Relaxed structures from a DFT study of Mn substituting for Si at the (011) twin boundary in C54 TiSi2

They can include metastable forms and reference structures, such as a clean host or a free molecule. Learned potentials proposed many of the starting structures, and made any amorphous part.

A slab (1 Mn, 127 Si and 64 Ti atoms, net moment 3.3 μB), relaxed in r2SCAN with the first 40 atoms held:
192
Lattice="9.5577 5.9227 0 -9.5577 5.9227 0 0 0 36.36" pbc="T T F"
Si 0.636 0.672 14.702
Si -5.349 3.63 14.705
Si -0.57 3.63 14.705
Si 4.209 3.63 14.705
Si -4.143 6.595 14.702
Si 0.636 6.595 14.702
Si 5.415 6.595 14.702
Si -0.57 9.553 14.705
Si -2.964 2.669 15.547
Si 1.815 2.669 15.547
Si -6.527 5.633 15.548
Si -1.748 5.633 15.548
Si 3.031 5.633 15.548
Si 7.81 5.633 15.548
Si -2.964 8.592 15.547
Si 1.815 8.592 15.547
Ti -0.604 1.732 16.701
Ti -4.108 4.691 16.7
Ti 0.671 4.692 16.7
Ti 5.45 4.691 16.7
Ti -5.383 7.656 16.701
Ti -0.604 7.655 16.701
Ti 4.175 7.655 16.701
Ti 0.671 10.614 16.7
Si -2.963 2.673 17.856
Si 1.816 2.673 17.856
Si -6.526 5.635 17.856
Si -1.747 5.635 17.856
Si 3.032 5.635 17.856
Si 7.811 5.635 17.856
Si -2.963 8.596 17.856
Si 1.816 8.596 17.856
Si 0.637 0.671 18.694
Si -5.348 3.632 18.695
Si -0.569 3.632 18.695
Si 4.21 3.632 18.695
Si -4.142 6.594 18.694
Si 0.637 6.594 18.694
Si 5.416 6.594 18.694
Si -0.569 9.555 18.695
Mn 0.854 1.209 6.397
Si 4.517 3.116 6.483
Si -0.469 3.223 6.466
Si -0.141 8.876 6.544
Si 4.54 9.03 6.473
Si -0.57 5.482 6.794
Si -0.614 11.187 6.751
Si -5.402 5.363 6.881
Si 4.1 5.363 6.879
Ti 1.82 4.214 7.703
Ti -2.911 4.282 7.722
Ti 6.616 4.314 7.74
Ti 1.828 10.263 7.686
Ti -1.74 1.375 7.806
Ti -1.766 7.322 7.832
Ti 2.993 7.353 7.764
Ti -6.473 7.334 7.856
Si 0.674 6.311 8.732
Si 5.436 6.333 8.731
Si 0.668 0.444 8.753
Si -5.335 3.411 8.799
Si -0.571 3.39 8.838
Si 4.236 3.431 8.82
Si -4.085 6.309 8.763
Si -0.557 9.327 8.814
Si -2.983 2.434 9.712
Si -1.732 5.347 9.735
Si -6.511 5.357 9.734
Si 3.04 5.362 9.697
Si 7.828 5.354 9.735
Si -2.97 8.379 9.733
Si 1.808 8.371 9.706
Si 1.826 2.435 9.761
Ti -0.564 1.479 10.712
Ti -4.137 4.463 10.733
Ti 0.649 4.469 10.725
Ti 5.424 4.479 10.732
Ti -5.332 7.402 10.713
Ti -0.563 7.398 10.7
Ti 4.213 7.405 10.69
Ti 0.646 10.394 10.73
Si -1.757 3.529 11.677
Si 3.033 3.534 11.688
Si -7.723 6.493 11.686
Si -2.947 6.501 11.671
Si 1.831 6.514 11.659
Si 6.61 6.509 11.669
Si 3.021 9.45 11.682
Si -1.751 9.451 11.686
Si 0.626 2.521 12.718
Si -5.337 5.476 12.727
Si -0.556 5.479 12.722
Si 4.224 5.488 12.721
Si -4.155 8.439 12.723
Si 0.619 8.437 12.718
Si 5.398 8.438 12.718
Si -0.554 11.402 12.726
Ti -1.749 1.594 13.669
Ti -2.966 4.552 13.672
Ti 1.815 4.556 13.67
Ti 6.593 4.553 13.673
Ti -6.525 7.517 13.674
Ti -1.748 7.514 13.672
Ti 3.029 7.517 13.669
Ti 1.812 10.472 13.674
Ti -1.745 1.595 19.729
Ti -2.966 4.558 19.727
Ti 1.814 4.556 19.727
Ti 6.591 4.555 19.727
Ti -6.522 7.518 19.729
Ti -1.745 7.518 19.728
Ti 3.034 7.519 19.731
Ti 1.813 10.479 19.73
Si 0.624 2.528 20.681
Si -5.332 5.488 20.681
Si -0.554 5.491 20.683
Si 4.224 5.489 20.682
Si -4.155 8.448 20.682
Si 0.621 8.45 20.681
Si 5.405 8.453 20.683
Si -0.558 11.411 20.679
Si -1.755 3.544 21.723
Si 3.024 3.538 21.726
Si -7.734 6.496 21.722
Si -2.954 6.502 21.725
Si 1.823 6.506 21.728
Si 6.597 6.496 21.721
Si -1.756 9.46 21.725
Si 3.022 9.469 21.729
Ti -0.565 1.495 22.672
Ti -4.155 4.467 22.687
Ti 0.632 4.466 22.68
Ti 5.408 4.451 22.679
Ti -5.34 7.417 22.684
Ti -0.56 7.418 22.685
Ti 4.213 7.421 22.672
Ti 0.627 10.38 22.671
Si -2.965 2.427 23.628
Si 1.827 2.419 23.639
Si -1.755 5.38 23.638
Si 3.026 5.377 23.635
Si 7.804 5.377 23.635
Si -2.954 8.335 23.639
Si 1.823 8.345 23.637
Si -6.548 5.388 23.651
Si 0.638 0.451 24.651
Si -5.356 3.432 24.664
Si -0.539 3.427 24.671
Si 4.226 3.421 24.686
Si -4.158 6.386 24.695
Si 0.636 6.378 24.678
Si 5.397 6.373 24.658
Si -0.553 9.347 24.677
Ti -1.743 1.415 25.598
Ti 1.837 4.331 25.644
Ti 6.602 4.36 25.648
Ti -6.519 7.313 25.646
Ti -1.74 7.324 25.633
Ti 3.015 7.344 25.643
Ti -2.953 4.357 25.655
Ti 1.837 10.3 25.704
Si 0.655 2.293 26.583
Si -0.557 5.297 26.648
Si 4.177 5.288 26.612
Si -4.119 8.245 26.644
Si 5.381 8.224 26.556
Si -0.569 11.241 26.589
Si 0.646 8.26 26.672
Si -5.347 5.32 26.761
Si -2.93 6.244 27.538
Si 1.779 6.243 27.52
Si 6.583 6.312 27.466
Si -1.655 3.312 27.557
Si 3.053 3.279 27.643
Si -1.724 9.251 27.642
Si -7.736 6.333 27.659
Si 3.071 9.258 27.692
Ti -3.95 4.09 28.528
Ti 0.679 4.153 28.535
Ti 4.115 7.157 28.537
Ti -0.602 1.297 28.571
Ti 5.445 4.343 28.571
Ti -0.586 7.181 28.64
Ti 0.554 10.264 28.592
Ti -5.243 7.225 28.694
Si 1.954 2.038 29.493
Si 1.697 8.253 29.486
Si 7.804 4.913 29.612
Si -2.898 8.334 29.568
Si 6.404 6.797 29.749
Si 2.019 5.997 29.847
Si -2.93 6.051 29.879

A slab (1 Mn, 127 Si and 64 Ti atoms, net moment 3.6 μB), relaxed in r2SCAN with the first 40 atoms held:
192
Lattice="9.5577 5.9227 0 -9.5577 5.9227 0 0 0 36.36" pbc="T T F"
Si 0.636 0.672 14.702
Si -5.349 3.63 14.705
Si -0.57 3.63 14.705
Si 4.209 3.63 14.705
Si -4.143 6.595 14.702
Si 0.636 6.595 14.702
Si 5.415 6.595 14.702
Si -0.57 9.553 14.705
Si -2.964 2.669 15.547
Si 1.815 2.669 15.547
Si -6.527 5.633 15.548
Si -1.748 5.633 15.548
Si 3.031 5.633 15.548
Si 7.81 5.633 15.548
Si -2.964 8.592 15.547
Si 1.815 8.592 15.547
Ti -0.604 1.732 16.701
Ti -4.108 4.691 16.7
Ti 0.671 4.692 16.7
Ti 5.45 4.691 16.7
Ti -5.383 7.656 16.701
Ti -0.604 7.655 16.701
Ti 4.175 7.655 16.701
Ti 0.671 10.614 16.7
Si -2.963 2.673 17.856
Si 1.816 2.673 17.856
Si -6.526 5.635 17.856
Si -1.747 5.635 17.856
Si 3.032 5.635 17.856
Si 7.811 5.635 17.856
Si -2.963 8.596 17.856
Si 1.816 8.596 17.856
Si 0.637 0.671 18.694
Si -5.348 3.632 18.695
Si -0.569 3.632 18.695
Si 4.21 3.632 18.695
Si -4.142 6.594 18.694
Si 0.637 6.594 18.694
Si 5.416 6.594 18.694
Si -0.569 9.555 18.695
Si -5.118 3.286 6.518
Mn -4.312 8.137 6.63
Si 0.31 2.537 6.748
Si -5.324 5.63 6.671
Si 4.247 4.778 6.812
Si -0.56 4.939 6.916
Si 0.602 8.101 6.892
Si -0.428 11.082 6.87
Ti 3.04 7.282 7.708
Ti 1.919 10.245 7.678
Ti -1.744 1.318 7.788
Ti 1.846 4.271 7.812
Ti -3.016 4.396 7.778
Ti 6.655 4.386 7.753
Ti -1.714 7.25 7.752
Ti -6.691 7.401 7.79
Si 0.673 6.348 8.611
Si -0.537 9.365 8.637
Si 0.631 0.436 8.703
Si 5.413 6.332 8.729
Si -4.18 6.414 8.709
Si -5.348 3.387 8.844
Si -0.627 3.368 8.812
Si 4.217 3.405 8.787
Si -2.978 2.425 9.706
Si -6.534 5.394 9.72
Si -1.773 5.401 9.745
Si -2.951 8.365 9.676
Si 1.835 8.358 9.696
Si 1.79 2.44 9.809
Si 3.033 5.372 9.763
Si 7.818 5.371 9.778
Ti -0.571 1.483 10.729
Ti 5.428 4.449 10.74
Ti -4.141 4.483 10.717
Ti 0.621 4.481 10.733
Ti -5.353 7.429 10.724
Ti -0.538 7.409 10.681
Ti 4.22 7.404 10.704
Ti 0.633 10.365 10.722
Si -1.77 3.519 11.682
Si 3.018 3.53 11.707
Si -7.739 6.484 11.678
Si -2.948 6.503 11.686
Si 1.834 6.497 11.68
Si 6.606 6.5 11.669
Si -1.752 9.429 11.677
Si 3.016 9.45 11.666
Si 0.623 2.518 12.724
Si -5.333 5.475 12.726
Si -0.562 5.482 12.725
Si 4.223 5.49 12.719
Si -4.154 8.442 12.722
Si 0.62 8.439 12.711
Si 5.4 8.443 12.715
Si -0.56 11.393 12.723
Ti -1.747 1.591 13.672
Ti -2.967 4.552 13.671
Ti 1.809 4.557 13.677
Ti 6.592 4.552 13.667
Ti -6.525 7.511 13.672
Ti -1.744 7.515 13.675
Ti 3.034 7.518 13.67
Ti 1.812 10.473 13.667
Ti -1.744 1.595 19.729
Ti -2.966 4.557 19.727
Ti 1.812 4.556 19.727
Ti 6.591 4.557 19.727
Ti -6.523 7.518 19.73
Ti -1.744 7.518 19.73
Ti 3.035 7.518 19.73
Ti 1.812 10.479 19.727
Si 0.624 2.53 20.684
Si -5.334 5.488 20.682
Si -0.555 5.488 20.682
Si 4.223 5.488 20.681
Si -4.155 8.452 20.684
Si 0.624 8.452 20.684
Si 5.403 8.452 20.683
Si -0.556 11.411 20.682
Si -1.756 3.541 21.724
Si 3.023 3.541 21.725
Si -7.737 6.497 21.721
Si -2.958 6.497 21.721
Si 1.821 6.497 21.721
Si 6.6 6.497 21.721
Si -1.756 9.464 21.725
Si 3.023 9.464 21.725
Ti -0.562 1.498 22.679
Ti -4.153 4.461 22.681
Ti 0.626 4.46 22.681
Ti 5.405 4.461 22.681
Ti -5.341 7.421 22.678
Ti -0.562 7.421 22.678
Ti 4.217 7.421 22.678
Ti 0.626 10.383 22.681
Si -2.954 2.422 23.635
Si 1.825 2.423 23.635
Si -6.539 5.382 23.639
Si -1.76 5.382 23.639
Si 3.019 5.382 23.639
Si 7.798 5.382 23.639
Si -2.954 8.345 23.635
Si 1.825 8.345 23.635
Si 0.633 0.457 24.668
Si -5.336 3.437 24.684
Si -0.557 3.437 24.684
Si 4.222 3.437 24.684
Si -4.146 6.38 24.668
Si 0.633 6.379 24.667
Si 5.412 6.38 24.668
Si -0.557 9.36 24.684
Ti -1.743 1.41 25.631
Ti -6.522 7.333 25.631
Ti -1.743 7.333 25.631
Ti 3.036 7.333 25.631
Ti -2.956 4.34 25.655
Ti 1.823 4.34 25.655
Ti 6.602 4.34 25.655
Ti 1.823 10.262 25.655
Si 0.664 2.295 26.634
Si -5.355 5.305 26.633
Si -0.576 5.305 26.633
Si 4.202 5.305 26.633
Si -4.114 8.217 26.633
Si 0.664 8.217 26.634
Si 5.443 8.217 26.633
Si -0.577 11.228 26.633
Si -7.723 6.259 27.54
Si -2.945 6.259 27.54
Si 1.834 6.259 27.54
Si 6.613 6.259 27.54
Si -1.722 3.275 27.624
Si 3.057 3.276 27.624
Si -1.721 9.198 27.624
Si 3.057 9.198 27.624
Ti -0.564 1.226 28.611
Ti -4.158 4.274 28.557
Ti 0.62 4.274 28.557
Ti 5.399 4.274 28.557
Ti -5.343 7.148 28.611
Ti -0.564 7.148 28.611
Ti 4.215 7.148 28.611
Ti 0.621 10.197 28.557
Si -3.042 2.278 29.452
Si 1.737 2.278 29.452
Si -3.042 8.201 29.452
Si 1.737 8.201 29.452
Si -7.385 5.94 29.86
Si -2.605 5.939 29.86
Si 2.173 5.94 29.86
Si 6.952 5.94 29.86

A slab (1 Mn, 127 Si and 64 Ti atoms, net moment 2.7 μB), relaxed in r2SCAN with the first 40 atoms held:
192
Lattice="9.5577 5.9227 0 -9.5577 5.9227 0 0 0 36.36" pbc="T T F"
Si 0.636 0.672 14.702
Si -5.349 3.63 14.705
Si -0.57 3.63 14.705
Si 4.209 3.63 14.705
Si -4.143 6.595 14.702
Si 0.636 6.595 14.702
Si 5.415 6.595 14.702
Si -0.57 9.553 14.705
Si -2.964 2.669 15.547
Si 1.815 2.669 15.547
Si -6.527 5.633 15.548
Si -1.748 5.633 15.548
Si 3.031 5.633 15.548
Si 7.81 5.633 15.548
Si -2.964 8.592 15.547
Si 1.815 8.592 15.547
Ti -0.604 1.732 16.701
Ti -4.108 4.691 16.7
Ti 0.671 4.692 16.7
Ti 5.45 4.691 16.7
Ti -5.383 7.656 16.701
Ti -0.604 7.655 16.701
Ti 4.175 7.655 16.701
Ti 0.671 10.614 16.7
Si -2.963 2.673 17.856
Si 1.816 2.673 17.856
Si -6.526 5.635 17.856
Si -1.747 5.635 17.856
Si 3.032 5.635 17.856
Si 7.811 5.635 17.856
Si -2.963 8.596 17.856
Si 1.816 8.596 17.856
Si 0.637 0.671 18.694
Si -5.348 3.632 18.695
Si -0.569 3.632 18.695
Si 4.21 3.632 18.695
Si -4.142 6.594 18.694
Si 0.637 6.594 18.694
Si 5.416 6.594 18.694
Si -0.569 9.555 18.695
Mn -0.153 8.943 6.356
Si 0.672 6.635 6.529
Si -0.634 4.637 6.62
Si 0.53 2.405 6.819
Si 4.545 5.472 6.755
Si -0.47 11.262 6.827
Si -5.283 5.231 6.869
Si -4.094 7.975 6.917
Si 5.362 7.975 6.923
Ti 6.701 4.31 7.677
Ti 1.838 4.47 7.722
Ti -6.539 7.331 7.746
Ti -1.749 1.411 7.772
Ti -2.982 4.298 7.756
Ti -1.711 7.18 7.793
Ti 2.996 7.235 7.783
Ti 1.834 10.299 7.78
Si -5.368 3.411 8.62
Si 4.247 3.477 8.572
Si 0.659 0.48 8.709
Si -4.15 6.342 8.71
Si -0.563 9.326 8.737
Si -0.566 3.43 8.761
Si 5.476 6.331 8.788
Si 0.674 6.402 8.892
Si 1.83 2.474 9.71
Si -6.529 5.409 9.747
Si 7.817 5.364 9.725
Si -2.951 8.362 9.707
Si 1.831 8.375 9.743
Si -2.956 2.419 9.761
Si -1.781 5.357 9.779
Si 3.056 5.381 9.758
Ti -0.564 1.48 10.717
Ti -4.157 4.437 10.705
Ti 5.402 4.438 10.708
Ti 0.634 4.47 10.726
Ti -5.338 7.444 10.694
Ti -0.589 7.419 10.737
Ti 4.22 7.424 10.728
Ti 0.637 10.395 10.72
Si -1.758 3.516 11.693
Si 3.015 3.532 11.681
Si -7.725 6.506 11.669
Si -2.973 6.475 11.69
Si 1.836 6.492 11.686
Si 6.604 6.471 11.685
Si -1.772 9.458 11.674
Si 3.024 9.457 11.68
Si 0.622 2.518 12.717
Si -5.332 5.487 12.713
Si -0.564 5.477 12.726
Si 4.224 5.475 12.724
Si -4.159 8.443 12.713
Si 0.623 8.446 12.72
Si 5.408 8.434 12.726
Si -0.558 11.397 12.725
Ti -1.744 1.586 13.671
Ti -2.968 4.551 13.677
Ti 1.809 4.552 13.67
Ti 6.588 4.551 13.675
Ti -6.524 7.517 13.67
Ti -1.748 7.516 13.666
Ti 3.035 7.517 13.672
Ti 1.813 10.478 13.667
Ti -1.745 1.597 19.731
Ti -2.967 4.556 19.73
Ti 1.813 4.558 19.727
Ti 6.592 4.555 19.727
Ti -6.524 7.519 19.73
Ti -1.744 7.518 19.73
Ti 3.034 7.518 19.728
Ti 1.812 10.478 19.727
Si 0.625 2.532 20.683
Si -5.337 5.488 20.679
Si -0.553 5.489 20.681
Si 4.224 5.491 20.683
Si 0.623 8.448 20.682
Si -4.155 8.451 20.681
Si 5.4 8.45 20.682
Si -0.555 11.412 20.681
Si -1.758 3.547 21.729
Si 3.024 3.545 21.723
Si -7.741 6.496 21.721
Si -2.956 6.496 21.721
Si 1.825 6.502 21.725
Si 6.601 6.506 21.728
Si -1.756 9.461 21.727
Si 3.022 9.46 21.725
Ti -0.567 1.499 22.671
Ti -4.153 4.458 22.671
Ti 0.623 4.468 22.687
Ti 5.41 4.467 22.681
Ti -5.345 7.418 22.671
Ti -0.562 7.417 22.683
Ti 4.218 7.418 22.684
Ti 0.628 10.374 22.678
Si -2.957 2.423 23.637
Si 1.812 2.428 23.628
Si -6.534 5.377 23.634
Si 3.022 5.38 23.638
Si 7.804 5.377 23.635
Si -2.953 8.342 23.639
Si 1.824 8.335 23.638
Si -1.77 5.388 23.651
Si 0.617 0.45 24.658
Si -5.333 3.424 24.676
Si -0.578 3.433 24.664
Si 4.239 3.428 24.671
Si -4.142 6.374 24.65
Si 0.62 6.386 24.694
Si 5.414 6.379 24.678
Si -0.554 9.345 24.686
Ti -1.765 1.421 25.643
Ti 6.615 4.331 25.644
Ti -6.524 7.338 25.597
Ti -1.741 7.313 25.645
Ti 3.037 7.324 25.633
Ti 1.822 10.283 25.648
Ti -2.944 4.378 25.703
Ti 1.824 4.357 25.655
Si 0.6 2.301 26.555
Si -5.35 5.32 26.589
Si 4.221 5.298 26.648
Si -4.125 8.216 26.582
Si 0.659 8.245 26.644
Si -0.603 11.211 26.611
Si 5.423 8.26 26.673
Si -0.569 5.32 26.76
Si 1.846 6.244 27.538
Si 6.556 6.245 27.52
Si -7.754 6.312 27.466
Si 3.122 3.314 27.556
Si -1.727 9.201 27.644
Si 3.053 9.251 27.644
Si -1.71 3.337 27.692
Si -2.959 6.332 27.655
Ti -0.666 1.235 28.537
Ti 0.827 4.088 28.528
Ti 5.458 4.154 28.534
Ti -4.226 4.343 28.592
Ti -5.383 7.223 28.57
Ti 4.19 7.18 28.64
Ti 0.665 10.267 28.571
Ti -0.468 7.223 28.692
Si -3.085 2.333 29.485
Si -2.829 7.954 29.492
Si -6.534 4.926 29.606
Si 1.872 8.33 29.565
Si -7.938 6.805 29.749
Si 6.793 6 29.848
Si 1.849 6.049 29.877

A slab (128 Si and 64 Ti atoms), relaxed in r2SCAN with the first 40 atoms held:
192
Lattice="9.5577 5.9227 0 -9.5577 5.9227 0 0 0 36.36" pbc="T T F"
Si 0.636 0.672 14.702
Si -5.349 3.63 14.705
Si -0.57 3.63 14.705
Si 4.209 3.63 14.705
Si -4.143 6.595 14.702
Si 0.636 6.595 14.702
Si 5.415 6.595 14.702
Si -0.57 9.553 14.705
Si -2.964 2.669 15.547
Si 1.815 2.669 15.547
Si -6.527 5.633 15.548
Si -1.748 5.633 15.548
Si 3.031 5.633 15.548
Si 7.81 5.633 15.548
Si -2.964 8.592 15.547
Si 1.815 8.592 15.547
Ti -0.604 1.732 16.701
Ti -4.108 4.691 16.7
Ti 0.671 4.692 16.7
Ti 5.45 4.691 16.7
Ti -5.383 7.656 16.701
Ti -0.604 7.655 16.701
Ti 4.175 7.655 16.701
Ti 0.671 10.614 16.7
Si -2.963 2.673 17.856
Si 1.816 2.673 17.856
Si -6.526 5.635 17.856
Si -1.747 5.635 17.856
Si 3.032 5.635 17.856
Si 7.811 5.635 17.856
Si -2.963 8.596 17.856
Si 1.816 8.596 17.856
Si 0.637 0.671 18.694
Si -5.348 3.632 18.695
Si -0.569 3.632 18.695
Si 4.21 3.632 18.695
Si -4.142 6.594 18.694
Si 0.637 6.594 18.694
Si 5.416 6.594 18.694
Si -0.569 9.555 18.695
Si 0.589 6.386 6.533
Si -0.671 4.355 6.58
Si 0.216 8.777 6.59
Si 0.603 2.271 6.836
Si 4.372 5.255 6.84
Si -5.208 5.351 6.818
Si -4.148 7.804 6.884
Si 5.289 7.988 6.887
Si -0.588 11.163 6.951
Ti -1.783 1.473 7.714
Ti 6.619 4.265 7.699
Ti 1.833 4.387 7.746
Ti -1.7 7.254 7.75
Ti 2.945 7.262 7.704
Ti -3 4.279 7.761
Ti -6.572 7.295 7.784
Ti 1.825 10.35 7.782
Si -5.388 3.417 8.632
Si 4.218 3.415 8.594
Si 0.628 0.487 8.721
Si 5.446 6.36 8.706
Si -0.555 3.412 8.797
Si -4.126 6.321 8.785
Si -0.571 9.313 8.77
Si 0.668 6.368 8.88
Si -1.766 5.378 9.745
Si 3.052 5.393 9.729
Si 7.795 5.389 9.7
Si -2.947 8.345 9.716
Si 1.834 8.371 9.722
Si -2.968 2.417 9.758
Si 1.818 2.453 9.75
Si -6.53 5.393 9.767
Ti -0.577 1.484 10.728
Ti -4.162 4.439 10.706
Ti 5.401 4.44 10.687
Ti 0.633 4.468 10.733
Ti -5.347 7.438 10.714
Ti -0.583 7.426 10.733
Ti 4.22 7.415 10.72
Ti 0.636 10.389 10.73
Si -1.765 3.523 11.686
Si 3.019 3.536 11.686
Si -7.733 6.498 11.685
Si -2.966 6.472 11.689
Si 1.841 6.499 11.674
Si 6.599 6.473 11.681
Si -1.773 9.459 11.674
Si 3.022 9.452 11.68
Si 0.623 2.522 12.721
Si -5.336 5.477 12.72
Si -0.564 5.477 12.728
Si 4.228 5.478 12.713
Si -4.158 8.444 12.715
Si 0.625 8.441 12.722
Si 5.405 8.434 12.721
Si -0.56 11.397 12.727
Ti -1.745 1.588 13.67
Ti -2.969 4.55 13.675
Ti 1.81 4.556 13.67
Ti 6.588 4.552 13.673
Ti -6.524 7.518 13.671
Ti -1.748 7.517 13.664
Ti 3.037 7.514 13.67
Ti 1.811 10.474 13.671
Ti -1.745 1.597 19.732
Ti -2.966 4.556 19.73
Ti 1.813 4.557 19.727
Ti 6.592 4.555 19.727
Ti -6.524 7.518 19.73
Ti -1.744 7.518 19.729
Ti 3.034 7.518 19.728
Ti 1.812 10.478 19.727
Si 0.625 2.532 20.683
Si -5.337 5.488 20.679
Si -0.553 5.488 20.681
Si 4.224 5.49 20.683
Si 0.623 8.448 20.682
Si 5.4 8.45 20.682
Si -4.155 8.451 20.681
Si -0.555 11.412 20.681
Si -1.757 3.547 21.729
Si 3.024 3.544 21.724
Si -7.74 6.496 21.721
Si -2.955 6.496 21.721
Si 1.825 6.501 21.725
Si 6.601 6.506 21.728
Si -1.755 9.46 21.727
Si 3.023 9.46 21.725
Ti -0.566 1.499 22.671
Ti -4.152 4.458 22.671
Ti 0.623 4.467 22.687
Ti 5.411 4.466 22.681
Ti -5.345 7.417 22.671
Ti -0.562 7.417 22.684
Ti 4.218 7.418 22.684
Ti 0.629 10.374 22.678
Si -2.957 2.423 23.638
Si 1.813 2.428 23.628
Si -6.533 5.377 23.634
Si 3.023 5.38 23.638
Si 7.805 5.377 23.634
Si -2.952 8.342 23.639
Si 1.825 8.335 23.638
Si -1.769 5.387 23.651
Si 0.618 0.45 24.658
Si -5.332 3.424 24.677
Si -0.577 3.433 24.664
Si 4.239 3.427 24.671
Si -4.141 6.374 24.65
Si 0.621 6.386 24.694
Si 5.415 6.379 24.678
Si -0.553 9.344 24.686
Ti -1.764 1.421 25.643
Ti 6.616 4.331 25.644
Ti -6.523 7.337 25.597
Ti -1.741 7.313 25.645
Ti 3.039 7.324 25.633
Ti 1.823 10.283 25.647
Ti -2.943 4.378 25.703
Ti 1.825 4.356 25.656
Si 0.602 2.301 26.556
Si -5.348 5.319 26.589
Si 4.222 5.297 26.648
Si -4.124 8.216 26.583
Si 0.66 8.245 26.643
Si -0.602 11.211 26.611
Si 5.424 8.26 26.672
Si -0.568 5.321 26.762
Si 1.848 6.244 27.538
Si 6.557 6.243 27.519
Si -7.753 6.312 27.466
Si 3.124 3.312 27.557
Si -1.726 9.201 27.642
Si 3.054 9.251 27.642
Si -1.709 3.336 27.691
Si -2.958 6.333 27.659
Ti -0.664 1.234 28.537
Ti 0.829 4.088 28.528
Ti 5.458 4.153 28.535
Ti -4.224 4.342 28.593
Ti -5.382 7.22 28.571
Ti 4.193 7.181 28.64
Ti 0.667 10.265 28.57
Ti -0.464 7.226 28.694
Si -3.081 2.333 29.486
Si -2.825 7.961 29.493
Si -6.533 4.913 29.61
Si 1.882 8.334 29.569
Si -7.934 6.797 29.749
Si 6.794 5.999 29.847
Si 1.847 6.051 29.878
